Relaxed point defects in Hf5Ga3 (P63/mcm)

Each is one defect in a periodic cell, named by the atoms that it adds and removes. Nearby atoms may have rearranged, and its site needn't be the most stable one. Unless it was free, the lattice is the bulk crystal's, which may come from another functional.

One interstitial He atom (Ga6HeHf10, net moment 2 μB), relaxed in r2SCAN with the lattice free:
17
Lattice="-0.0004 0.0006 5.6807 4.005 6.9357 0.0005 -8.009 -0.0005 0.0005" pbc="T T T"
He -7.96 0.078 1.405
Hf -5.886 0.08 1.401
Ga -3.028 0.08 1.403
Hf -0.988 1.875 1.405
Ga -6.423 2.743 1.404
Ga -2.418 4.351 1.398
Hf -4.994 5.218 1.402
Hf -3.954 2.393 2.815
Hf 0.046 4.702 2.815
Ga -4.832 0.08 4.24
Hf -1.922 0.08 4.243
Hf -6.976 1.785 4.243
Ga -1.517 2.79 4.246
Ga -5.521 4.305 4.24
Hf -2.971 5.31 4.242
Hf -3.959 2.391 5.67
Hf 0.05 4.705 5.67
